Relaxed crystal structures

K2TaNbO6 (Cm), relaxed in r2SCAN:
{"group": "Cm", "cell": {"a": 5.67, "b": 5.662, "c": 8.007, "beta": 89.9}, "sites": [["K", "2a", 0.5, 0, 0.25], ["K", "2a", 0.5007, 0, 0.7503], ["Ta", "2a", 0.003, 0, 0.0041], ["Nb", "2a", 0.015, 0, 0.5046], ["O", "2a", 0.9894, 0, 0.2439], ["O", "2a", 0.9895, 0, 0.7445], ["O", "4b", 0.2408, 0.2492, 0.9947], ["O", "4b", 0.2366, 0.249, 0.4951]]}

RbKTa2O6 (Cm), relaxed in PBE0:
{"group": "Cm", "cell": {"a": 5.678, "b": 5.673, "c": 8.041, "beta": 89.91}, "sites": [["K", "2a", 0.5, 0, 0], ["Rb", "2a", 0.4992, 0, 0.4991], ["Ta", "2a", 0.0069, 0, 0.2517], ["Ta", "2a", 0.0063, 0, 0.7559], ["O", "2a", 0.9913, 0, 0.994], ["O", "2a", 0.9931, 0, 0.4928], ["O", "4b", 0.2408, 0.2487, 0.2409], ["O", "4b", 0.2407, 0.2487, 0.7493]]}

NaTaO3 (R3c), relaxed in r2SCAN:
{"group": "R3c", "cell": {"a": 5.486, "c": 13.625}, "sites": [["Na", "6a", 0, 0, 0.266], ["Ta", "6a", 0, 0, 0.0086], ["O", "18b", 0.1025, 0.3362, 0.0844]]}
